Relaxed structures from a DFT study of HCO adsorbed on Mo(321)

They can include metastable forms and reference structures, such as a clean host or a free molecule. Learned potentials proposed many of the starting structures, and made any amorphous part.

A slab (CHMo66O), relaxed in rev-vdW-DF2 with the first 30 atoms held:
69
Lattice="9.9571 0 0 -1.9914 11.1768 0 0 0 22.5" pbc="T T F"
Mo 0 0 6
Mo 7.966 1.863 6
Mo 5.974 3.726 6
Mo 3.983 5.588 6
Mo 1.991 7.451 6
Mo 0 9.314 6
Mo 2.987 0.532 6.841
Mo 0.996 2.395 6.841
Mo 8.961 4.258 6.841
Mo 6.97 6.121 6.841
Mo 4.978 7.983 6.841
Mo 2.987 9.846 6.841
Mo 5.974 1.065 7.683
Mo 3.983 2.927 7.683
Mo 1.991 4.79 7.683
Mo 0 6.653 7.683
Mo 7.966 8.516 7.683
Mo 5.974 10.379 7.683
Mo 8.961 1.597 8.525
Mo 6.97 3.46 8.525
Mo 4.978 5.322 8.525
Mo 2.987 7.185 8.525
Mo 0.996 9.048 8.525
Mo -0.996 10.911 8.525
Mo 3.983 0.266 9.366
Mo 1.991 2.129 9.366
Mo 0 3.992 9.366
Mo 7.966 5.854 9.366
Mo 5.974 7.717 9.366
Mo 3.983 9.58 9.366
Mo 6.996 0.793 10.22
Mo 4.998 2.655 10.21
Mo 2.998 4.511 10.203
Mo 1.006 6.378 10.215
Mo -0.975 8.234 10.228
Mo 6.991 10.106 10.22
Mo 5.986 5.04 11.005
Mo 0.033 1.316 11.081
Mo 8.001 3.184 11.089
Mo 4.016 6.895 11.063
Mo 2.031 8.762 11.069
Mo 0.035 10.613 11.072
Mo 3.023 1.833 11.908
Mo 1.037 3.705 11.898
Mo -0.959 5.575 11.93
Mo 6.985 7.418 11.898
Mo 5.027 9.299 11.906
Mo 3.028 11.153 11.899
Mo 4.017 4.244 12.749
Mo 2.058 6.113 12.747
Mo 7.996 0.536 12.781
Mo 6.003 2.385 12.754
Mo 0.004 7.953 12.794
Mo 7.994 9.809 12.785
Mo 0.977 1.101 13.48
Mo 6.861 4.769 13.515
Mo 4.976 6.686 13.471
Mo 2.952 8.558 13.485
Mo 0.961 10.379 13.484
Mo 8.965 2.999 13.562
Mo 3.979 1.56 14.209
Mo 1.989 3.47 14.231
Mo 5.995 9.014 14.235
Mo 3.95 10.892 14.211
Mo 0.093 5.247 14.283
Mo 7.918 7.197 14.297
C 8.057 4.546 15.255
O 8.642 5.782 15.708
H 7.919 3.866 16.113

A slab (CHMo66O), relaxed in rev-vdW-DF2 with the first 30 atoms held:
69
Lattice="9.9571 0 0 -1.9914 11.1768 0 0 0 22.5" pbc="T T F"
Mo 0 0 6
Mo 7.966 1.863 6
Mo 5.974 3.726 6
Mo 3.983 5.588 6
Mo 1.991 7.451 6
Mo 0 9.314 6
Mo 2.987 0.532 6.841
Mo 0.996 2.395 6.841
Mo 8.961 4.258 6.841
Mo 6.97 6.121 6.841
Mo 4.978 7.983 6.841
Mo 2.987 9.846 6.841
Mo 5.974 1.065 7.683
Mo 3.983 2.927 7.683
Mo 1.991 4.79 7.683
Mo 0 6.653 7.683
Mo 7.966 8.516 7.683
Mo 5.974 10.379 7.683
Mo 8.961 1.597 8.525
Mo 6.97 3.46 8.525
Mo 4.978 5.322 8.525
Mo 2.987 7.185 8.525
Mo 0.996 9.048 8.525
Mo -0.996 10.911 8.525
Mo 3.983 0.266 9.366
Mo 1.991 2.129 9.366
Mo 0 3.992 9.366
Mo 7.966 5.854 9.366
Mo 5.974 7.717 9.366
Mo 3.983 9.58 9.366
Mo 6.992 0.792 10.219
Mo 5.005 2.656 10.22
Mo 3.007 4.518 10.21
Mo 1.006 6.374 10.203
Mo -0.986 8.241 10.215
Mo 6.991 10.097 10.228
Mo 3.994 6.903 11.005
Mo 0.036 1.298 11.072
Mo 7.999 3.179 11.08
Mo 6.01 5.047 11.089
Mo 2.025 8.758 11.063
Mo 0.04 10.625 11.069
Mo 3.028 1.839 11.899
Mo 1.033 3.696 11.908
Mo -0.954 5.568 11.898
Mo 7.006 7.438 11.931
Mo 4.993 9.281 11.897
Mo 3.036 11.161 11.906
Mo 2.026 6.107 12.749
Mo 0.068 7.975 12.748
Mo 7.994 0.495 12.785
Mo 6.004 2.398 12.781
Mo 4.012 4.248 12.753
Mo 7.97 9.816 12.795
Mo 0.962 1.065 13.485
Mo 8.942 2.963 13.48
Mo 4.87 6.632 13.515
Mo 2.986 8.549 13.471
Mo 0.961 10.422 13.484
Mo 6.975 4.862 13.561
Mo 3.95 1.578 14.211
Mo 1.987 3.424 14.209
Mo -0.003 5.332 14.231
Mo 4.004 10.876 14.236
Mo 8.059 7.109 14.284
Mo 5.928 9.062 14.299
C 6.067 6.409 15.255
O 6.652 7.645 15.709
H 5.927 5.729 16.113

A slab (CHMo66O), relaxed in rev-vdW-DF2 with the first 30 atoms held:
69
Lattice="9.9571 0 0 -1.9914 11.1768 0 0 0 22.5" pbc="T T F"
Mo 0 0 6
Mo 7.966 1.863 6
Mo 5.974 3.726 6
Mo 3.983 5.588 6
Mo 1.991 7.451 6
Mo 0 9.314 6
Mo 2.987 0.532 6.841
Mo 0.996 2.395 6.841
Mo 8.961 4.258 6.841
Mo 6.97 6.121 6.841
Mo 4.978 7.983 6.841
Mo 2.987 9.846 6.841
Mo 5.974 1.065 7.683
Mo 3.983 2.927 7.683
Mo 1.991 4.79 7.683
Mo 0 6.653 7.683
Mo 7.966 8.516 7.683
Mo 5.974 10.379 7.683
Mo 8.961 1.597 8.525
Mo 6.97 3.46 8.525
Mo 4.978 5.322 8.525
Mo 2.987 7.185 8.525
Mo 0.996 9.048 8.525
Mo -0.996 10.911 8.525
Mo 3.983 0.266 9.366
Mo 1.991 2.129 9.366
Mo 0 3.992 9.366
Mo 7.966 5.854 9.366
Mo 5.974 7.717 9.366
Mo 3.983 9.58 9.366
Mo 6.986 0.791 10.217
Mo 4.997 2.655 10.218
Mo 3.009 4.518 10.22
Mo 1.02 6.383 10.222
Mo -0.977 8.242 10.216
Mo 6.968 10.11 10.161
Mo 0.037 1.306 11.071
Mo 7.999 3.166 11.067
Mo 6.011 5.03 11.076
Mo 4.028 6.898 11.079
Mo 2.033 8.766 11.082
Mo 0.047 10.615 11.056
Mo 3.019 1.833 11.914
Mo 1.034 3.701 11.91
Mo -0.955 5.545 11.894
Mo 7 7.431 11.918
Mo 5.012 9.306 11.896
Mo 3.024 11.159 11.916
Mo 7.974 9.866 12.687
Mo 7.977 0.503 12.767
Mo 5.982 2.388 12.78
Mo 4.004 4.241 12.77
Mo 2.024 6.112 12.784
Mo 0.029 7.938 12.795
Mo 0.941 1.12 13.5
Mo 8.915 2.947 13.49
Mo 6.943 4.785 13.492
Mo 5.004 6.699 13.502
Mo 3.011 8.545 13.488
Mo 0.908 10.377 13.53
Mo 3.939 1.574 14.222
Mo 1.969 3.43 14.222
Mo -0.041 5.29 14.24
Mo 8.05 7.158 14.246
Mo 3.991 10.861 14.237
Mo 5.977 9.077 14.309
C -1.064 9.382 14.557
H -0.177 9.664 15.229
O 7.877 8.908 15.434

A slab (CHMo66O), relaxed in rev-vdW-DF2 with the first 30 atoms held:
69
Lattice="9.9571 0 0 -1.9914 11.1768 0 0 0 22.5" pbc="T T F"
Mo 0 0 6
Mo 7.966 1.863 6
Mo 5.974 3.726 6
Mo 3.983 5.588 6
Mo 1.991 7.451 6
Mo 0 9.314 6
Mo 2.987 0.532 6.841
Mo 0.996 2.395 6.841
Mo 8.961 4.258 6.841
Mo 6.97 6.121 6.841
Mo 4.978 7.983 6.841
Mo 2.987 9.846 6.841
Mo 5.974 1.065 7.683
Mo 3.983 2.927 7.683
Mo 1.991 4.79 7.683
Mo 0 6.653 7.683
Mo 7.966 8.516 7.683
Mo 5.974 10.379 7.683
Mo 8.961 1.597 8.525
Mo 6.97 3.46 8.525
Mo 4.978 5.322 8.525
Mo 2.987 7.185 8.525
Mo 0.996 9.048 8.525
Mo -0.996 10.911 8.525
Mo 3.983 0.266 9.366
Mo 1.991 2.129 9.366
Mo 0 3.992 9.366
Mo 7.966 5.854 9.366
Mo 5.974 7.717 9.366
Mo 3.983 9.58 9.366
Mo 6.992 0.79 10.212
Mo 4.999 2.651 10.221
Mo 3.009 4.515 10.207
Mo 1.013 6.375 10.219
Mo -0.977 8.244 10.217
Mo 6.993 10.102 10.218
Mo 0.046 1.304 11.072
Mo 8.009 3.182 11.078
Mo 6.011 5.014 11.082
Mo 4.016 6.897 11.06
Mo 2.027 8.76 11.065
Mo 0.039 10.617 11.077
Mo 3.025 1.844 11.915
Mo 1.029 3.72 11.905
Mo -0.953 5.581 11.905
Mo 7.008 7.411 11.91
Mo 5.021 9.296 11.902
Mo 3.027 11.138 11.901
Mo 3.985 4.287 12.746
Mo 8.013 0.518 12.777
Mo 6.046 2.368 12.783
Mo 2.008 6.118 12.759
Mo 0.016 7.991 12.783
Mo 7.985 9.828 12.771
Mo 1.019 1.093 13.489
Mo 8.972 2.941 13.484
Mo 4.944 6.72 13.466
Mo 2.955 8.544 13.49
Mo 0.962 10.373 13.496
Mo 6.861 4.754 13.573
Mo 4.089 1.607 14.224
Mo 1.9 3.532 14.24
Mo -0.039 5.282 14.229
Mo 7.925 7.148 14.217
Mo 5.957 9.03 14.228
Mo 3.961 10.85 14.23
C 5.478 3.347 14.729
O 4.022 3.622 14.92
H 5.904 3.225 15.741
